Relaxed structures from a DFT study of Cl on S's site next to N on S's site in WS2 (P63/mmc); 2H polytype, at the measured lattice

They can include metastable forms, forms that only their symmetry keeps from distorting, and reference structures, such as a clean host or a free molecule. Many lattices were held, and may come from another functional. Learned potentials proposed many of the starting structures, and made any amorphous part.

A supercell with the defect (1 Cl, 1 N, 46 S and 24 W atoms), relaxed in HSE06:
72
Lattice="-9.459 5.4612 0 -9.459 -5.4612 0 3.153 0 12.323" pbc="T T T"
S -7.877 -4.558 1.541
S -12.606 -1.83 1.544
S -9.454 -1.827 1.538
S -6.302 -1.828 1.541
S -3.149 -1.827 1.541
S -14.184 0.907 1.548
S -11.032 0.905 1.538
S -7.879 0.904 1.541
S -4.726 0.904 1.542
S -1.573 0.904 1.54
S -9.455 3.635 1.541
S -6.305 3.632 1.548
W -9.454 -3.646 3.092
W -6.302 -3.647 3.096
W -14.182 -0.918 3.097
W -11.029 -0.917 3.09
W -7.879 -0.918 3.093
W -4.725 -0.917 3.093
W -1.572 -0.916 3.092
W -12.605 1.813 3.095
W -9.456 1.812 3.093
W -6.302 1.811 3.096
W -3.148 1.813 3.095
W -7.879 4.545 3.096
S -7.88 -4.556 4.646
S -12.602 -1.825 4.647
S -9.458 -1.825 4.646
S -6.303 -1.825 4.646
S -3.148 -1.826 4.645
S -14.182 0.904 4.648
S -11.03 0.899 4.647
S -7.882 0.902 4.646
S -4.725 0.903 4.646
S -1.571 0.905 4.646
S -9.457 3.634 4.645
S -6.302 3.634 4.647
S -9.466 -3.572 7.688
S -6.288 -3.644 7.675
S -14.137 -0.932 7.687
S -7.939 -0.932 7.688
S -4.731 -0.903 7.663
S -1.579 -0.881 7.674
S -12.562 1.791 7.687
S -9.514 1.791 7.687
S -6.329 1.818 7.674
S -3.151 1.89 7.687
S -7.887 4.558 7.663
N -11.038 -0.905 8.316
W -7.871 -4.544 9.224
W -6.299 -1.824 9.224
W -3.151 -1.803 9.225
W -14.168 0.904 9.228
W -7.908 0.905 9.229
W -4.747 0.918 9.223
W -1.58 0.94 9.231
W -6.319 3.638 9.224
W -9.468 3.658 9.225
W -12.557 -1.778 9.26
W -9.519 -1.779 9.26
W -11.039 0.848 9.263
S -9.445 -3.628 10.78
S -6.288 -3.644 10.776
S -14.194 -0.919 10.78
S -7.881 -0.92 10.78
S -4.731 -0.901 10.777
S -1.579 -0.886 10.775
S -12.603 1.837 10.782
S -9.474 1.837 10.782
S -6.328 1.818 10.775
S -3.172 1.834 10.78
S -7.886 4.559 10.777
Cl -11.038 -0.901 11.049

A supercell with the defect (1 Cl, 1 N, 46 S and 24 W atoms), relaxed in PBEsol:
72
Lattice="-9.459 5.4612 0 -9.459 -5.4612 0 3.153 0 12.323" pbc="T T T"
S -7.875 -4.562 1.528
S -12.605 -1.833 1.53
S -9.452 -1.83 1.523
S -6.301 -1.832 1.528
S -3.148 -1.83 1.527
S -14.183 0.904 1.534
S -11.031 0.902 1.524
S -7.877 0.901 1.527
S -4.725 0.901 1.528
S -1.572 0.901 1.526
S -9.454 3.632 1.527
S -6.304 3.628 1.534
W -6.3 -3.651 3.096
W -9.453 -3.65 3.091
W -14.181 -0.922 3.095
W -11.028 -0.92 3.088
W -7.878 -0.921 3.091
W -4.724 -0.921 3.092
W -1.571 -0.919 3.091
W -12.604 1.81 3.094
W -9.455 1.809 3.091
W -6.301 1.807 3.095
W -3.147 1.809 3.094
W -7.878 4.541 3.095
S -7.879 -4.559 4.659
S -12.602 -1.828 4.657
S -9.457 -1.829 4.656
S -6.302 -1.828 4.658
S -3.147 -1.829 4.657
S -14.18 0.9 4.66
S -11.029 0.897 4.657
S -7.881 0.899 4.658
S -4.724 0.9 4.659
S -1.57 0.903 4.657
S -9.456 3.631 4.657
S -6.301 3.631 4.659
S -4.732 -0.9 7.649
S -7.889 4.561 7.649
S -9.465 -3.572 7.678
S -6.291 -3.639 7.663
S -14.142 -0.929 7.676
S -7.936 -0.929 7.677
S -1.58 -0.88 7.663
S -12.565 1.797 7.676
S -9.513 1.796 7.676
S -6.329 1.822 7.663
S -3.153 1.89 7.677
N -11.039 -0.902 8.311
W -7.873 -4.543 9.224
W -6.299 -1.818 9.225
W -3.154 -1.799 9.226
W -14.171 0.908 9.228
W -7.908 0.909 9.229
W -4.747 0.92 9.224
W -1.581 0.942 9.232
W -6.322 3.644 9.225
W -9.467 3.661 9.226
W -12.561 -1.776 9.261
W -9.518 -1.778 9.261
W -11.04 0.855 9.264
S -9.445 -3.627 10.794
S -6.29 -3.641 10.789
S -14.198 -0.915 10.794
S -7.88 -0.916 10.794
S -4.732 -0.898 10.792
S -1.58 -0.884 10.789
S -12.606 1.842 10.796
S -9.473 1.842 10.796
S -6.329 1.821 10.789
S -3.174 1.835 10.794
S -7.887 4.563 10.793
Cl -11.04 -0.897 11.058

A supercell with the defect (1 Cl, 1 N, 46 S and 24 W atoms), relaxed in RPBE:
72
Lattice="-9.459 5.4612 0 -9.459 -5.4612 0 3.153 0 12.323" pbc="T T T"
S -7.877 -4.561 1.513
S -12.605 -1.833 1.518
S -9.454 -1.829 1.51
S -6.302 -1.831 1.513
S -3.149 -1.831 1.513
S -14.184 0.905 1.522
S -11.032 0.902 1.511
S -7.879 0.901 1.513
S -4.725 0.902 1.513
S -1.573 0.902 1.512
S -9.455 3.632 1.513
S -6.305 3.629 1.521
W -6.302 -3.65 3.098
W -9.454 -3.649 3.093
W -14.182 -0.921 3.099
W -11.029 -0.919 3.092
W -7.88 -0.921 3.094
W -4.725 -0.92 3.093
W -1.572 -0.919 3.093
W -12.604 1.81 3.098
W -9.456 1.809 3.094
W -6.302 1.808 3.097
W -3.147 1.81 3.097
W -7.879 4.542 3.097
S -7.88 -4.558 4.676
S -12.601 -1.827 4.68
S -9.459 -1.827 4.677
S -6.303 -1.827 4.675
S -3.148 -1.828 4.675
S -14.182 0.901 4.679
S -11.03 0.896 4.679
S -7.882 0.899 4.676
S -4.725 0.9 4.676
S -1.571 0.903 4.676
S -9.457 3.631 4.675
S -6.302 3.631 4.677
S -6.291 -3.64 7.646
S -4.731 -0.9 7.632
S -1.579 -0.881 7.646
S -6.327 1.822 7.645
S -7.888 4.561 7.632
S -9.466 -3.573 7.658
S -14.14 -0.928 7.656
S -7.936 -0.928 7.657
S -12.566 1.795 7.656
S -9.511 1.794 7.656
S -3.15 1.888 7.657
N -11.038 -0.902 8.281
W -7.873 -4.543 9.223
W -6.299 -1.818 9.223
W -3.153 -1.801 9.224
W -14.171 0.908 9.227
W -7.907 0.909 9.228
W -4.745 0.92 9.222
W -1.58 0.941 9.231
W -6.32 3.644 9.223
W -9.466 3.66 9.224
W -12.563 -1.778 9.255
W -9.514 -1.78 9.255
W -11.039 0.858 9.258
S -9.444 -3.627 10.808
S -6.29 -3.641 10.804
S -14.196 -0.916 10.808
S -7.88 -0.916 10.808
S -4.731 -0.898 10.807
S -1.579 -0.885 10.803
S -12.605 1.841 10.81
S -9.473 1.841 10.81
S -6.326 1.821 10.803
S -3.172 1.835 10.807
S -7.886 4.562 10.807
Cl -11.039 -0.898 11.074

A supercell with the defect (1 Cl, 1 N, 46 S and 24 W atoms), relaxed in r2SCAN:
72
Lattice="-9.459 5.4612 0 -9.459 -5.4612 0 3.153 0 12.323" pbc="T T T"
S -7.877 -4.558 1.53
S -12.606 -1.83 1.534
S -9.454 -1.827 1.526
S -6.302 -1.828 1.53
S -3.149 -1.827 1.529
S -14.184 0.907 1.537
S -11.033 0.905 1.527
S -7.879 0.904 1.529
S -4.726 0.905 1.53
S -1.573 0.904 1.529
S -9.455 3.635 1.529
S -6.306 3.632 1.537
W -9.454 -3.646 3.092
W -6.302 -3.647 3.096
W -14.182 -0.918 3.097
W -11.029 -0.917 3.089
W -7.88 -0.918 3.092
W -4.725 -0.917 3.092
W -1.572 -0.916 3.091
W -12.605 1.813 3.095
W -9.456 1.812 3.092
W -6.302 1.811 3.096
W -3.148 1.813 3.095
W -7.88 4.545 3.096
S -7.881 -4.555 4.657
S -12.602 -1.824 4.659
S -9.459 -1.824 4.656
S -6.304 -1.825 4.656
S -3.148 -1.825 4.656
S -14.183 0.904 4.659
S -11.03 0.899 4.658
S -7.882 0.902 4.657
S -4.725 0.904 4.657
S -1.571 0.905 4.656
S -9.457 3.634 4.656
S -6.302 3.634 4.658
S -9.467 -3.573 7.677
S -6.289 -3.643 7.665
S -14.137 -0.931 7.675
S -7.939 -0.931 7.676
S -4.731 -0.903 7.651
S -1.579 -0.882 7.664
S -12.563 1.79 7.675
S -9.512 1.789 7.675
S -6.328 1.818 7.664
S -3.149 1.889 7.676
S -7.887 4.558 7.651
N -11.037 -0.905 8.307
W -7.872 -4.545 9.224
W -6.299 -1.822 9.225
W -3.152 -1.804 9.225
W -14.168 0.904 9.228
W -7.908 0.905 9.229
W -4.746 0.918 9.223
W -1.58 0.94 9.232
W -6.319 3.64 9.224
W -9.467 3.657 9.225
W -12.56 -1.78 9.258
W -9.516 -1.781 9.259
W -11.039 0.851 9.261
S -9.445 -3.628 10.792
S -6.289 -3.644 10.787
S -14.194 -0.919 10.791
S -7.881 -0.92 10.791
S -4.731 -0.901 10.789
S -1.579 -0.887 10.786
S -12.603 1.837 10.793
S -9.474 1.837 10.793
S -6.327 1.818 10.786
S -3.172 1.834 10.791
S -7.886 4.559 10.789
Cl -11.038 -0.901 11.07
